Relaxed structures: Mn2Cr3AlS8

In Mn2Cr3AlS8, every Cr atom was replaced by Ti, V, Fe or Ni. Each began in the structure of Mn2Cr3AlS8, and the atoms and the lattice relaxed within its symmetry.

Mn2Cr3AlS8 (R-3m), spin-polarized, relaxed in r2SCAN:
{"group": "R-3m", "cell": {"a": 7.147, "c": 17.464}, "sites": [["Al", "3a", 0, 0, 0], ["Cr", "9d", 0, 0.5, 0.5], ["Mn", "6c", 0, 0, 0.3755], ["S", "6c", 0, 0, 0.2386], ["S", "18h", 0.0304, 0.5152, 0.7537]]}

Mn2Cr3AlS8 (R-3m), spin-polarized, relaxed in PBEsol:
{"group": "R-3m", "cell": {"a": 6.999, "c": 17.188}, "sites": [["Al", "3a", 0, 0, 0], ["Cr", "9d", 0, 0.5, 0.5], ["Mn", "6c", 0, 0, 0.3748], ["S", "6c", 0, 0, 0.2393], ["S", "18h", 0.0265, 0.5133, 0.7547]]}

Mn2Cr3AlS8 (R-3m), spin-polarized, relaxed in r2SCAN+rVV10:
{"group": "R-3m", "cell": {"a": 7.121, "c": 17.403}, "sites": [["Al", "3a", 0, 0, 0], ["Cr", "9d", 0, 0.5, 0.5], ["Mn", "6c", 0, 0, 0.3755], ["S", "6c", 0, 0, 0.2389], ["S", "18h", 0.0299, 0.5149, 0.7537]]}

Mn2Cr3AlS8 (R-3m), spin-polarized, relaxed in HSE06:
{"group": "R-3m", "cell": {"a": 7.178, "c": 17.502}, "sites": [["Al", "3a", 0, 0, 0], ["Cr", "9d", 0, 0.5, 0.5], ["Mn", "6c", 0, 0, 0.3758], ["S", "6c", 0, 0, 0.2377], ["S", "18h", 0.0332, 0.5166, 0.7539]]}

Mn2Cr3AlS8 (R-3m), spin-polarized, relaxed in HISS:
{"group": "R-3m", "cell": {"a": 7.178, "c": 17.492}, "sites": [["Al", "3a", 0, 0, 0], ["Cr", "9d", 0, 0.5, 0.5], ["Mn", "6c", 0, 0, 0.3758], ["S", "6c", 0, 0, 0.2376], ["S", "18h", 0.0341, 0.517, 0.7538]]}

Mn2Ti3AlS8 (R-3m), spin-polarized, relaxed in PBEsol:
{"group": "R-3m", "cell": {"a": 6.967, "c": 17.978}, "sites": [["Al", "3a", 0, 0, 0], ["Mn", "6c", 0, 0, 0.3711], ["S", "6c", 0, 0, 0.2437], ["S", "18h", 0.0215, 0.5107, 0.751], ["Ti", "9d", 0, 0.5, 0.5]]}

Mn2Ti3AlS8 (R-3m), spin-polarized, relaxed in r2SCAN+rVV10:
{"group": "R-3m", "cell": {"a": 7.152, "c": 17.939}, "sites": [["Al", "3a", 0, 0, 0], ["Mn", "6c", 0, 0, 0.3737], ["S", "6c", 0, 0, 0.2423], ["S", "18h", 0.0262, 0.5131, 0.7505], ["Ti", "9d", 0, 0.5, 0.5]]}

Mn2Ti3AlS8 (R-3m), spin-polarized, relaxed in HSE06:
{"group": "R-3m", "cell": {"a": 7.273, "c": 18.001}, "sites": [["Al", "3a", 0, 0, 0], ["Mn", "6c", 0, 0, 0.3772], ["S", "6c", 0, 0, 0.2417], ["S", "18h", 0.0313, 0.5157, 0.7504], ["Ti", "9d", 0, 0.5, 0.5]]}

Mn2Ti3AlS8 (R-3m), spin-polarized, relaxed in HISS:
{"group": "R-3m", "cell": {"a": 7.283, "c": 17.984}, "sites": [["Al", "3a", 0, 0, 0], ["Mn", "6c", 0, 0, 0.377], ["S", "6c", 0, 0, 0.2412], ["S", "18h", 0.0322, 0.5161, 0.7502], ["Ti", "9d", 0, 0.5, 0.5]]}

Mn2V3AlS8 (R-3m), spin-polarized, unstable to distortion according to a learned potential, relaxed in PBEsol:
{"group": "R-3m", "cell": {"a": 6.895, "c": 17.691}, "sites": [["Al", "3a", 0, 0, 0], ["Mn", "6c", 0, 0, 0.3724], ["S", "6c", 0, 0, 0.242], ["S", "18h", 0.0227, 0.5114, 0.7527], ["V", "9d", 0, 0.5, 0.5]]}

Mn2V3AlS8 (R-3m), spin-polarized, unstable to distortion according to a learned potential, relaxed in r2SCAN+rVV10:
{"group": "R-3m", "cell": {"a": 7.09, "c": 17.798}, "sites": [["Al", "3a", 0, 0, 0], ["Mn", "6c", 0, 0, 0.3747], ["S", "6c", 0, 0, 0.2403], ["S", "18h", 0.0286, 0.5143, 0.7517], ["V", "9d", 0, 0.5, 0.5]]}

Mn2V3AlS8 (R-3m), spin-polarized, unstable to distortion according to a learned potential, relaxed in HSE06:
{"group": "R-3m", "cell": {"a": 7.186, "c": 17.825}, "sites": [["Al", "3a", 0, 0, 0], ["Mn", "6c", 0, 0, 0.376], ["S", "6c", 0, 0, 0.2395], ["S", "18h", 0.0327, 0.5163, 0.752], ["V", "9d", 0, 0.5, 0.5]]}

Mn2V3AlS8 (R-3m), spin-polarized, unstable to distortion according to a learned potential, relaxed in HISS:
{"group": "R-3m", "cell": {"a": 7.203, "c": 17.786}, "sites": [["Al", "3a", 0, 0, 0], ["Mn", "6c", 0, 0, 0.3761], ["S", "6c", 0, 0, 0.2394], ["S", "18h", 0.0336, 0.5168, 0.7519], ["V", "9d", 0, 0.5, 0.5]]}

Mn2Fe3AlS8 (R-3m), spin-polarized, relaxed in PBEsol:
{"group": "R-3m", "cell": {"a": 6.753, "c": 16.692}, "sites": [["Al", "3a", 0, 0, 0], ["Fe", "9d", 0, 0.5, 0.5], ["Mn", "6c", 0, 0, 0.3721], ["S", "6c", 0, 0, 0.235], ["S", "18h", 0.0246, 0.5123, 0.759]]}

Mn2Fe3AlS8 (R-3m), spin-polarized, relaxed in r2SCAN+rVV10:
{"group": "R-3m", "cell": {"a": 7.084, "c": 17.526}, "sites": [["Al", "3a", 0, 0, 0], ["Fe", "9d", 0, 0.5, 0.5], ["Mn", "6c", 0, 0, 0.3735], ["S", "6c", 0, 0, 0.2434], ["S", "18h", 0.0226, 0.5113, 0.7515]]}

Mn2Fe3AlS8 (R-3m), spin-polarized, relaxed in HSE06:
{"group": "R-3m", "cell": {"a": 7.208, "c": 17.679}, "sites": [["Al", "3a", 0, 0, 0], ["Fe", "9d", 0, 0.5, 0.5], ["Mn", "6c", 0, 0, 0.3747], ["S", "6c", 0, 0, 0.2412], ["S", "18h", 0.0288, 0.5144, 0.7516]]}

Mn2Fe3AlS8 (R-3m), spin-polarized, relaxed in HISS:
{"group": "R-3m", "cell": {"a": 7.213, "c": 17.657}, "sites": [["Al", "3a", 0, 0, 0], ["Fe", "9d", 0, 0.5, 0.5], ["Mn", "6c", 0, 0, 0.375], ["S", "6c", 0, 0, 0.2405], ["S", "18h", 0.0305, 0.5152, 0.7516]]}

Mn2Ni3AlS8 (R-3m), spin-polarized, relaxed in PBEsol:
{"group": "R-3m", "cell": {"a": 6.751, "c": 16.499}, "sites": [["Al", "3a", 0, 0, 0], ["Mn", "6c", 0, 0, 0.3724], ["Ni", "9d", 0, 0.5, 0.5], ["S", "6c", 0, 0, 0.239], ["S", "18h", 0.0171, 0.5086, 0.7557]]}

Mn2Ni3AlS8 (R-3m), spin-polarized, relaxed in r2SCAN+rVV10:
{"group": "R-3m", "cell": {"a": 6.939, "c": 16.911}, "sites": [["Al", "3a", 0, 0, 0], ["Mn", "6c", 0, 0, 0.3746], ["Ni", "9d", 0, 0.5, 0.5], ["S", "6c", 0, 0, 0.2372], ["S", "18h", 0.0286, 0.5143, 0.7562]]}

Mn2Ni3AlS8 (R-3m), spin-polarized, relaxed in HSE06:
{"group": "R-3m", "cell": {"a": 7.057, "c": 17.175}, "sites": [["Al", "3a", 0, 0, 0], ["Mn", "6c", 0, 0, 0.3756], ["Ni", "9d", 0, 0.5, 0.5], ["S", "6c", 0, 0, 0.2368], ["S", "18h", 0.0344, 0.5172, 0.7562]]}

Mn2Ni3AlS8 (R-3m), spin-polarized, relaxed in HISS:
{"group": "R-3m", "cell": {"a": 7.064, "c": 17.232}, "sites": [["Al", "3a", 0, 0, 0], ["Mn", "6c", 0, 0, 0.3759], ["Ni", "9d", 0, 0.5, 0.5], ["S", "6c", 0, 0, 0.2372], ["S", "18h", 0.0358, 0.5179, 0.7561]]}

Mn2V3AlS8 (R-3m), held on the lattice of Mn2Cr3AlS8, spin-polarized, relaxed in r2SCAN:
{"group": "R-3m", "cell": {"a": 7.148, "c": 17.466}, "sites": [["Al", "3a", 0, 0, 0], ["Mn", "6c", 0, 0, 0.3771], ["S", "6c", 0, 0, 0.2409], ["S", "18h", 0.0292, 0.5146, 0.7517], ["V", "9d", 0, 0.5, 0.5]]}

Mn2V3AlS8 (R-3m), held on the lattice of Mn2Cr3AlS8, spin-polarized, relaxed in PBEsol:
{"group": "R-3m", "cell": {"a": 6.999, "c": 17.189}, "sites": [["Al", "3a", 0, 0, 0], ["Mn", "6c", 0, 0, 0.3759], ["S", "6c", 0, 0, 0.2425], ["S", "18h", 0.0235, 0.5118, 0.7527], ["V", "9d", 0, 0.5, 0.5]]}

Mn2V3AlS8 (R-3m), held on the lattice of Mn2Cr3AlS8, spin-polarized, relaxed in r2SCAN+rVV10:
{"group": "R-3m", "cell": {"a": 7.121, "c": 17.403}, "sites": [["Al", "3a", 0, 0, 0], ["Mn", "6c", 0, 0, 0.3771], ["S", "6c", 0, 0, 0.2411], ["S", "18h", 0.0286, 0.5143, 0.7517], ["V", "9d", 0, 0.5, 0.5]]}

Mn2V3AlS8 (R-3m), held on the lattice of Mn2Cr3AlS8, spin-polarized, relaxed in HSE06:
{"group": "R-3m", "cell": {"a": 7.177, "c": 17.502}, "sites": [["Al", "3a", 0, 0, 0], ["Mn", "6c", 0, 0, 0.3775], ["S", "6c", 0, 0, 0.2402], ["S", "18h", 0.0322, 0.5161, 0.752], ["V", "9d", 0, 0.5, 0.5]]}

Mn2V3AlS8 (R-3m), held on the lattice of Mn2Cr3AlS8, spin-polarized, relaxed in HISS:
{"group": "R-3m", "cell": {"a": 7.178, "c": 17.492}, "sites": [["Al", "3a", 0, 0, 0], ["Mn", "6c", 0, 0, 0.3773], ["S", "6c", 0, 0, 0.24], ["S", "18h", 0.033, 0.5165, 0.7518], ["V", "9d", 0, 0.5, 0.5]]}
